Relaxed structures: Pm-3m CoAl(110) on Fm-3m PrH2(110)

2 cells of CoAl(110) on 1 of PrH2(110), with [1-10] along [1-10]; the film is strained by −1.6% and −1.6% in the plane and +0.7% along its normal. The learned potential PET-MAD placed the film on the substrate, for up to three pairs of terminations. DFT then relaxed up to 6 Å on each side of the interface, with the rest of the substrate held and the rest of the film rigid, and the same atoms of each slab alone.

The interface (12 Al, 12 Co, 12 H and 6 Pr atoms), relaxed in r2SCAN+rVV10:
42
Lattice="3.9185 0 0 0 5.5415 0 0 0 36" pbc="T T F"
H 3.918 1.442 6.549
H 3.915 4.101 6.558
Pr 1.961 2.776 6.793
Pr 3.914 0.002 8.582
H 1.95 1.394 8.616
H 1.953 4.153 8.614
H 3.914 1.355 10.625
Pr 1.958 2.773 10.631
H 3.912 4.19 10.625
Pr 3.912 0.002 12.559
H 1.953 1.382 12.579
H 1.953 4.163 12.58
H 3.909 1.401 14.564
Pr 1.949 2.771 14.57
H 3.909 4.143 14.564
H 1.947 1.251 16.296
H 1.947 4.291 16.297
Pr 3.906 0 16.621
Al 1.943 1.388 19.16
Al 1.943 4.157 19.16
Co 3.902 0.002 19.335
Co 3.902 2.773 19.322
Co 1.943 0.002 21.306
Al 3.902 1.39 21.271
Co 1.943 2.772 21.287
Al 3.902 4.154 21.271
Co 3.902 0.002 23.297
Al 1.943 1.386 23.283
Co 3.902 2.772 23.292
Al 1.943 4.159 23.283
Co 1.943 0.002 25.292
Al 3.902 1.387 25.305
Co 1.943 2.772 25.292
Al 3.902 4.158 25.305
Co 3.903 0.001 27.265
Al 1.943 1.387 27.305
Co 3.903 2.772 27.265
Al 1.943 4.158 27.305
Co 1.942 0.001 29.208
Co 1.942 2.772 29.208
Al 3.902 1.389 29.39
Al 3.902 4.159 29.39

The slab of Fm-3m PrH2(110) alone (12 H and 6 Pr atoms), relaxed in r2SCAN+rVV10:
18
Lattice="3.9185 0 0 0 5.5415 0 0 0 24" pbc="T T F"
H 3.918 1.442 6.922
H 3.915 4.101 6.932
Pr 1.961 2.776 7.167
Pr 3.914 0.002 8.955
H 1.95 1.394 8.99
H 1.953 4.153 8.988
H 3.914 1.355 10.999
Pr 1.958 2.773 11.005
H 3.912 4.19 10.999
Pr 3.916 0.002 12.944
H 1.957 1.404 12.944
H 1.957 4.14 12.945
H 3.917 1.403 14.926
H 3.917 4.141 14.926
Pr 1.958 2.772 14.951
Pr 3.917 0.001 16.695
H 1.958 1.326 16.904
H 1.958 4.216 16.905

The strained slab of Pm-3m CoAl(110) alone (12 Al and 12 Co atoms), relaxed in r2SCAN+rVV10:
24
Lattice="3.9185 0 0 0 5.5415 0 0 0 24" pbc="T T F"
Al 1.962 1.386 6.843
Al 1.962 4.157 6.843
Co 0.003 0.001 7.062
Co 0.003 2.772 7.062
Co 1.963 0.001 8.995
Al 0.003 1.386 8.972
Co 1.963 2.772 8.995
Al 0.003 4.157 8.972
Co 0.003 0.001 10.994
Al 1.963 1.386 10.979
Co 0.003 2.772 10.994
Al 1.963 4.157 10.979
Co 1.963 0.001 12.991
Al 0.003 1.386 13.004
Co 1.963 2.772 12.991
Al 0.003 4.157 13.004
Co 0.004 0.001 14.963
Al 1.963 1.387 15.004
Co 0.004 2.771 14.963
Al 1.963 4.157 15.004
Co 1.962 0 16.907
Co 1.962 2.771 16.907
Al 0.003 1.388 17.088
Al 0.003 4.159 17.088
